Relaxed structures: P63/mmc MoS2(0001) on Pm-3m CsPbF3(110)

11 cells of MoS2(0001) on 3 of CsPbF3(110), with [5-4-10] along [1-11]; the film is strained by +4.2% and −2.3% in the plane and +0.2% along its normal. The learned potential PET-MAD placed the film on the substrate, for up to three pairs of terminations. DFT then relaxed up to 6 Å on each side of the interface, with the rest of the substrate held and the rest of the film rigid, and the same atoms of each slab alone.

The interface (18 Cs, 54 F, 44 Mo, 18 Pb and 88 S atoms), relaxed in r2SCAN+rVV10:
222
Lattice="4.8015 6.7903 0 -9.603 6.7903 0 0 0 56" pbc="T T F"
F -2.401 2.374 6.709
F -7.203 9.165 6.709
F -2.401 9.165 6.709
Pb -7.207 7.036 7.432
Pb -2.405 7.036 7.432
Pb 2.396 7.036 7.432
Cs -4.803 3.562 7.726
Cs -0.001 3.562 7.726
Cs -4.803 10.352 7.726
F 0.002 0.367 7.818
F -4.8 7.157 7.818
F 0.002 7.157 7.818
F -7.217 5.195 9.141
F -2.416 5.195 9.141
F 2.386 5.195 9.141
F -7.204 8.141 9.353
F -2.403 8.141 9.353
F 2.399 8.141 9.353
Pb -2.393 3.429 10.824
Pb 2.408 3.43 10.824
Pb -2.393 10.22 10.824
Cs 0.004 0.016 10.874
Cs -4.798 6.806 10.874
Cs 0.004 6.806 10.874
F -4.784 3.486 11.03
F 0.018 3.486 11.03
F -4.784 10.277 11.03
F -2.401 1.698 12.511
F -7.202 5.093 12.511
F -2.401 5.093 12.511
F 2.401 5.093 12.511
F -7.202 8.488 12.511
F -2.401 8.488 12.511
F 0 0 14.209
Cs -4.801 3.395 14.209
Cs 0 3.395 14.209
Pb -7.202 6.79 14.209
F -4.802 6.79 14.209
Pb -2.401 6.79 14.209
F 0 6.79 14.209
Pb 2.401 6.79 14.209
Cs -4.801 10.185 14.209
F -2.401 1.698 15.906
F -7.202 5.093 15.906
F -2.401 5.093 15.906
F 2.401 5.093 15.906
F -7.202 8.488 15.906
F -2.401 8.488 15.906
Cs 0 0 17.604
F -4.801 3.395 17.604
Pb -2.401 3.395 17.604
F 0 3.395 17.604
Pb 2.401 3.395 17.604
Cs -4.802 6.79 17.604
Cs 0 6.79 17.604
F -4.801 10.185 17.604
Pb -2.401 10.185 17.604
F -2.401 1.698 19.301
F -7.202 5.093 19.301
F -2.401 5.093 19.301
F 2.401 5.093 19.301
F -7.202 8.488 19.301
F -2.401 8.488 19.301
F 0.005 0.149 20.749
F 0.003 6.9 20.743
F -4.798 6.92 20.75
Cs -4.787 3.392 20.927
Cs 0.001 3.409 20.906
Cs -4.803 10.182 20.908
Pb -7.201 6.815 20.974
Pb -2.4 6.826 20.971
Pb 2.398 6.82 20.967
F 2.406 4.718 22.375
F -2.401 4.759 22.42
F -2.376 11.466 22.358
F -2.462 1.85 22.617
F -7.198 8.634 22.627
F -2.4 8.594 22.702
F -4.793 10.585 23.941
Cs -0.035 0.361 24.04
F -4.786 3.825 24.002
F 0.015 3.814 23.952
Cs -0.024 7.046 24.092
Cs -4.796 7.07 24.074
Pb -2.402 3.658 24.33
Pb 2.411 3.672 24.309
Pb -2.412 10.494 24.329
F -7.269 5.886 24.904
F 2.418 5.833 24.971
F -2.42 5.783 25.074
S -0.187 2.544 27.665
S -3.256 3.785 27.687
S 2.426 4.396 27.69
S -6.296 5.013 27.679
S -0.621 5.634 27.671
S -3.69 6.87 27.684
S 1.985 7.488 27.672
S -6.737 8.099 27.672
S -1.062 8.719 27.669
S -4.123 9.951 27.674
S -4.558 13.036 27.674
Mo -0.936 0.888 29.214
Mo 1.689 2.737 29.223
Mo -1.367 3.974 29.212
Mo -4.43 5.209 29.23
Mo 1.249 5.827 29.222
Mo -7.48 6.438 29.216
Mo -1.805 7.061 29.215
Mo -4.862 8.297 29.227
Mo 0.813 8.913 29.226
Mo -2.24 10.147 29.219
Mo -5.3 11.379 29.222
S -0.194 2.546 30.759
S -3.241 3.781 30.768
S 2.426 4.397 30.77
S -6.307 5.013 30.77
S -0.63 5.631 30.761
S -3.681 6.869 30.769
S 1.993 7.484 30.766
S -6.742 8.098 30.766
S -1.067 8.718 30.764
S -4.118 9.956 30.767
S -4.559 13.042 30.761
S -0.964 0.852 33.865
S 1.655 2.704 33.865
S -1.4 3.939 33.865
S -4.455 5.173 33.865
S 1.219 5.791 33.865
S -7.511 6.408 33.865
S -1.837 7.025 33.865
S -4.892 8.26 33.865
S 0.782 8.877 33.865
S -2.273 10.112 33.865
S -5.328 11.347 33.865
Mo -0.224 2.512 35.414
Mo -3.28 3.746 35.414
Mo 2.395 4.364 35.414
Mo -6.335 4.981 35.414
Mo -0.661 5.598 35.414
Mo -3.716 6.833 35.414
Mo 1.958 7.45 35.414
Mo -6.772 8.068 35.414
Mo -1.097 8.685 35.414
Mo -4.153 9.919 35.414
Mo -4.589 13.006 35.414
S -0.963 0.854 36.963
S 1.656 2.705 36.963
S -1.4 3.94 36.963
S -4.455 5.175 36.963
S 1.219 5.792 36.963
S -7.511 6.409 36.963
S -1.836 7.027 36.963
S -4.892 8.261 36.963
S 0.783 8.879 36.963
S -2.273 10.113 36.963
S -5.328 11.348 36.963
S -0.221 2.506 40.077
S -3.277 3.74 40.077
S 2.398 4.358 40.077
S -6.332 4.975 40.077
S -0.658 5.592 40.077
S -3.713 6.827 40.077
S 1.961 7.444 40.077
S -6.769 8.062 40.077
S -1.094 8.679 40.077
S -4.15 9.913 40.077
S -4.586 13 40.077
Mo -0.961 0.847 41.625
Mo 1.658 2.699 41.625
Mo -1.397 3.933 41.625
Mo -4.453 5.168 41.625
Mo 1.222 5.785 41.625
Mo -7.508 6.403 41.625
Mo -1.834 7.02 41.625
Mo -4.889 8.255 41.625
Mo 0.785 8.872 41.625
Mo -2.27 10.107 41.625
Mo -5.326 11.341 41.625
S -0.221 2.505 43.174
S -3.277 3.74 43.174
S 2.398 4.357 43.174
S -6.332 4.975 43.174
S -0.658 5.592 43.174
S -3.713 6.827 43.174
S 1.961 7.444 43.174
S -6.769 8.061 43.174
S -1.094 8.678 43.174
S -4.15 9.913 43.174
S -4.586 12.999 43.174
S -0.973 0.837 46.224
S 1.646 2.689 46.224
S -1.41 3.923 46.224
S -4.465 5.158 46.224
S 1.209 5.775 46.224
S -7.521 6.393 46.224
S -1.846 7.01 46.224
S -4.902 8.245 46.224
S 0.773 8.862 46.224
S -2.283 10.096 46.224
S -5.338 11.331 46.224
Mo -0.233 2.499 47.772
Mo -3.289 3.733 47.772
Mo 2.386 4.351 47.772
Mo -6.344 4.968 47.772
Mo -0.67 5.585 47.772
Mo -3.725 6.82 47.772
Mo 1.949 7.437 47.772
Mo -6.781 8.054 47.772
Mo -1.106 8.672 47.772
Mo -4.162 9.906 47.772
Mo -4.598 12.993 47.772
S -0.973 0.84 49.321
S 1.646 2.692 49.321
S -1.409 3.926 49.321
S -4.465 5.161 49.321
S 1.21 5.778 49.321
S -7.52 6.395 49.321
S -1.846 7.013 49.321
S -4.901 8.247 49.321
S 0.773 8.864 49.321
S -2.282 10.099 49.321
S -5.338 11.334 49.321

The strained slab of P63/mmc MoS2(0001) alone (44 Mo and 88 S atoms), relaxed in r2SCAN+rVV10:
132
Lattice="4.8015 6.7903 0 -9.603 6.7903 0 0 0 35.84" pbc="T T F"
S -0.184 2.544 7.105
S -3.239 3.779 7.105
S 2.435 4.396 7.105
S -6.295 5.013 7.104
S -0.62 5.63 7.105
S -3.676 6.865 7.105
S 1.999 7.482 7.105
S -6.731 8.1 7.105
S -1.057 8.717 7.104
S -4.112 9.951 7.105
S -4.549 13.038 7.105
Mo -0.925 0.886 8.648
Mo 1.694 2.737 8.648
Mo -1.361 3.972 8.648
Mo -4.417 5.207 8.648
Mo 1.258 5.824 8.648
Mo -7.472 6.441 8.648
Mo -1.798 7.059 8.648
Mo -4.853 8.293 8.648
Mo 0.821 8.911 8.648
Mo -2.234 10.145 8.648
Mo -5.29 11.38 8.648
S -0.183 2.544 10.192
S -3.239 3.778 10.192
S 2.436 4.396 10.192
S -6.294 5.013 10.192
S -0.62 5.63 10.192
S -3.675 6.865 10.192
S 1.999 7.482 10.192
S -6.731 8.099 10.192
S -1.056 8.717 10.192
S -4.112 9.951 10.192
S -4.548 13.038 10.192
S -0.941 0.875 13.265
S 1.679 2.727 13.265
S -1.377 3.961 13.265
S -4.432 5.196 13.265
S 1.242 5.813 13.265
S -7.488 6.43 13.265
S -1.813 7.048 13.265
S -4.869 8.282 13.265
S 0.805 8.899 13.265
S -2.25 10.134 13.265
S -5.305 11.369 13.265
Mo -0.201 2.534 14.813
Mo -3.257 3.769 14.813
Mo 2.418 4.386 14.813
Mo -6.312 5.003 14.813
Mo -0.638 5.62 14.813
Mo -3.693 6.855 14.813
Mo 1.981 7.472 14.813
Mo -6.749 8.09 14.813
Mo -1.074 8.707 14.813
Mo -4.13 9.942 14.813
Mo -4.566 13.028 14.813
S -0.94 0.876 16.362
S 1.679 2.728 16.362
S -1.377 3.962 16.362
S -4.432 5.197 16.362
S 1.243 5.814 16.362
S -7.487 6.432 16.362
S -1.813 7.049 16.362
S -4.868 8.284 16.362
S 0.806 8.901 16.362
S -2.249 10.135 16.362
S -5.305 11.37 16.362
S -0.198 2.528 19.477
S -3.254 3.763 19.477
S 2.421 4.38 19.477
S -6.309 4.997 19.477
S -0.635 5.614 19.477
S -3.69 6.849 19.477
S 1.984 7.466 19.477
S -6.746 8.084 19.477
S -1.071 8.701 19.477
S -4.127 9.936 19.477
S -4.563 13.022 19.477
Mo -0.938 0.869 21.025
Mo 1.681 2.721 21.025
Mo -1.374 3.956 21.025
Mo -4.43 5.19 21.025
Mo 1.245 5.808 21.025
Mo -7.485 6.425 21.025
Mo -1.811 7.042 21.025
Mo -4.866 8.277 21.025
Mo 0.808 8.894 21.025
Mo -2.247 10.129 21.025
Mo -5.303 11.363 21.025
S -0.198 2.528 22.573
S -3.254 3.762 22.573
S 2.421 4.38 22.573
S -6.309 4.997 22.573
S -0.635 5.614 22.573
S -3.69 6.849 22.573
S 1.984 7.466 22.573
S -6.746 8.083 22.573
S -1.071 8.701 22.573
S -4.127 9.935 22.573
S -4.563 13.022 22.573
S -0.95 0.859 25.623
S 1.669 2.711 25.623
S -1.387 3.946 25.623
S -4.442 5.18 25.623
S 1.232 5.798 25.623
S -7.498 6.415 25.623
S -1.823 7.032 25.623
S -4.878 8.267 25.623
S 0.796 8.884 25.623
S -2.26 10.119 25.623
S -5.315 11.353 25.623
Mo -0.21 2.521 27.172
Mo -3.265 3.756 27.172
Mo 2.409 4.373 27.172
Mo -6.321 4.99 27.172
Mo -0.646 5.607 27.172
Mo -3.702 6.842 27.172
Mo 1.973 7.459 27.172
Mo -6.758 8.077 27.172
Mo -1.083 8.694 27.172
Mo -4.138 9.928 27.172
Mo -4.575 13.015 27.172
S -0.95 0.862 28.721
S 1.669 2.714 28.721
S -1.386 3.948 28.721
S -4.442 5.183 28.721
S 1.233 5.8 28.721
S -7.497 6.418 28.721
S -1.823 7.035 28.721
S -4.878 8.269 28.721
S 0.796 8.887 28.721
S -2.259 10.121 28.721
S -5.315 11.356 28.721
